Relaxed structures: Im-3m Mo(110) on R-3m PtCoO2(01-12)

10 cells of Mo(110) on 4 of PtCoO2(01-12), with [3-3-1] along [20-2-1]; the film is strained by +0.3% and −1.4% in the plane and +0.4% along its normal. The learned potential PET-MAD placed the film on the substrate, for up to three pairs of terminations. DFT then relaxed up to 6 Å on each side of the interface, with the rest of the substrate held and the rest of the film rigid, and the same atoms of each slab alone.

The interface (Co20Mo60O40Pt20), relaxed in r2SCAN+rVV10:
140
Lattice="2.8154 6.1582 0 -8.4461 6.1582 0 0 0 38.4" pbc="T T F"
O -1.406 2.413 7.589
O -7.036 8.571 7.589
O -4.221 8.571 7.589
O -1.406 8.571 7.589
Co -2.812 3.49 8.1
Co 0.003 3.489 8.1
Pt -7.037 6.692 8.144
Pt -4.222 6.692 8.144
Pt -1.406 6.692 8.144
Pt 1.409 6.692 8.144
Co -5.628 9.648 8.1
Co -2.813 9.648 8.1
O -4.221 4.723 8.556
O -1.405 4.723 8.556
O 1.41 4.722 8.556
O -4.221 10.881 8.556
O -2.815 3.092 9.904
O 0.001 3.092 9.904
O -5.63 9.25 9.904
O -2.815 9.25 9.904
Pt -0.001 1.155 10.448
Co -4.223 4.237 10.404
Co -1.407 4.237 10.404
Co 1.408 4.237 10.404
Pt -5.632 7.313 10.448
Pt -2.816 7.313 10.448
Pt -0.001 7.313 10.448
Co -4.223 10.395 10.404
O -5.63 5.376 10.942
O -2.815 5.376 10.942
O 0.001 5.376 10.942
O -5.63 11.535 10.942
O -4.222 3.728 12.232
O -1.407 3.728 12.232
O 1.409 3.728 12.232
O -4.222 9.886 12.232
Pt -1.408 1.792 12.754
Co -5.631 4.871 12.754
Co -2.815 4.871 12.754
Co 0 4.871 12.754
Pt -7.038 7.95 12.754
Pt -4.223 7.95 12.754
Pt -1.408 7.95 12.754
Co -5.631 11.029 12.754
O -7.038 6.023 13.279
O -4.224 6.022 13.281
O -1.409 6.022 13.279
O 1.408 6.022 13.28
O -5.631 4.367 14.572
O -2.813 4.376 14.578
O 0.001 4.374 14.576
O -5.632 10.523 14.572
Pt -2.813 2.44 15.078
Pt 0.003 2.437 15.077
Co -7.041 5.517 15.102
Co -4.226 5.522 15.107
Co -1.405 5.531 15.105
Co 1.408 5.524 15.107
Pt -5.634 8.581 15.071
Pt -2.824 8.585 15.07
O 0.003 0.512 15.606
O -5.633 6.664 15.626
O -2.824 6.671 15.615
O 0.002 6.676 15.592
O -4.222 5.001 16.934
O -1.389 5.043 16.95
O -4.242 11.143 16.918
O 1.406 5.02 16.95
Pt -7.007 9.236 17.445
Pt -4.234 9.212 17.423
Pt -1.429 9.234 17.426
Pt -1.377 3.124 17.456
Co -5.652 6.072 17.536
Co -2.816 6.12 17.521
Co 0.005 6.184 17.519
Co -5.636 12.299 17.517
O -1.396 1.178 17.911
O -1.436 7.301 17.931
O -7.035 7.273 17.971
O -4.28 7.235 18.093
Mo -2.841 3.494 19.811
Mo -0.855 5.195 19.808
Mo -3.996 5.924 19.831
Mo -7.084 6.449 19.813
Mo -3.062 10.263 19.753
Mo -6.174 10.775 19.79
Mo 0.239 2.876 19.864
Mo 1.123 7.046 19.871
Mo -1.867 7.783 19.854
Mo -5.043 8.415 19.886
Mo -0.187 0.641 22.042
Mo -4.411 3.762 22.035
Mo 0.676 4.936 22.018
Mo -2.421 5.581 22.013
Mo -0.471 7.434 22.01
Mo -3.559 8.062 22.005
Mo -6.658 8.636 22.025
Mo -4.681 10.512 22.014
Mo -1.315 3.101 22.052
Mo -5.529 6.189 22.053
Mo 0.239 2.801 24.265
Mo -2.855 3.418 24.258
Mo -0.888 5.272 24.259
Mo -3.98 5.893 24.26
Mo -7.073 6.489 24.264
Mo 1.092 7.102 24.268
Mo -2.005 7.731 24.255
Mo -5.105 8.352 24.254
Mo -3.135 10.184 24.264
Mo -6.235 10.799 24.261
Mo -0.184 0.647 26.497
Mo -1.311 3.111 26.497
Mo -4.408 3.727 26.497
Mo 0.66 4.958 26.497
Mo -2.437 5.574 26.497
Mo -5.534 6.19 26.497
Mo -0.466 7.421 26.497
Mo -3.563 8.037 26.497
Mo -6.66 8.653 26.497
Mo -4.689 10.501 26.497
Mo 0.241 2.802 28.728
Mo -2.856 3.418 28.728
Mo -0.886 5.266 28.728
Mo -3.982 5.881 28.728
Mo -7.079 6.497 28.728
Mo 1.085 7.113 28.728
Mo -2.012 7.729 28.728
Mo -5.109 8.345 28.728
Mo -3.138 10.192 28.728
Mo -6.235 10.808 28.728
Mo -0.182 0.644 30.871
Mo -1.308 3.107 30.871
Mo -4.405 3.723 30.871
Mo 0.663 4.955 30.871
Mo -2.434 5.571 30.871
Mo -5.531 6.186 30.871
Mo -0.463 7.418 30.871
Mo -3.56 8.034 30.871
Mo -6.657 8.65 30.871
Mo -4.686 10.497 30.871

The strained slab of Im-3m Mo(110) alone (Mo60), relaxed in r2SCAN+rVV10:
60
Lattice="2.8154 6.1582 0 -8.4461 6.1582 0 0 0 24" pbc="T T F"
Mo 0.174 2.796 6.495
Mo -2.923 3.408 6.494
Mo -0.952 5.256 6.495
Mo -4.051 5.874 6.496
Mo -7.148 6.49 6.495
Mo 1.018 7.103 6.494
Mo -2.077 7.723 6.495
Mo -5.175 8.335 6.495
Mo -3.206 10.181 6.495
Mo -6.302 10.802 6.494
Mo -0.24 0.637 8.625
Mo -1.366 3.099 8.625
Mo -4.462 3.715 8.626
Mo 0.605 4.947 8.626
Mo -2.492 5.563 8.624
Mo -5.589 6.178 8.625
Mo -0.522 7.41 8.626
Mo -3.618 8.026 8.627
Mo -6.714 8.643 8.625
Mo -4.744 10.49 8.625
Mo 0.18 2.792 10.864
Mo -2.917 3.408 10.864
Mo -0.946 5.256 10.864
Mo -4.043 5.871 10.864
Mo -7.14 6.488 10.865
Mo 1.024 7.103 10.865
Mo -2.073 7.719 10.865
Mo -5.17 8.334 10.864
Mo -3.199 10.182 10.864
Mo -6.296 10.798 10.864
Mo -0.244 0.637 13.112
Mo -1.37 3.1 13.112
Mo -4.467 3.716 13.112
Mo 0.601 4.948 13.112
Mo -2.496 5.564 13.112
Mo -5.593 6.18 13.112
Mo -0.525 7.411 13.112
Mo -3.622 8.027 13.112
Mo -6.719 8.643 13.112
Mo -4.748 10.49 13.112
Mo 0.181 2.792 15.343
Mo -2.916 3.408 15.343
Mo -0.945 5.255 15.343
Mo -4.042 5.871 15.343
Mo -7.139 6.487 15.343
Mo 1.026 7.103 15.343
Mo -2.071 7.719 15.343
Mo -5.168 8.335 15.343
Mo -3.197 10.182 15.343
Mo -6.294 10.798 15.343
Mo -0.241 0.634 17.487
Mo -1.367 3.097 17.487
Mo -4.464 3.713 17.487
Mo 0.603 4.944 17.487
Mo -2.493 5.56 17.487
Mo -5.59 6.176 17.487
Mo -0.523 7.408 17.487
Mo -3.619 8.024 17.487
Mo -6.716 8.639 17.487
Mo -4.746 10.487 17.487
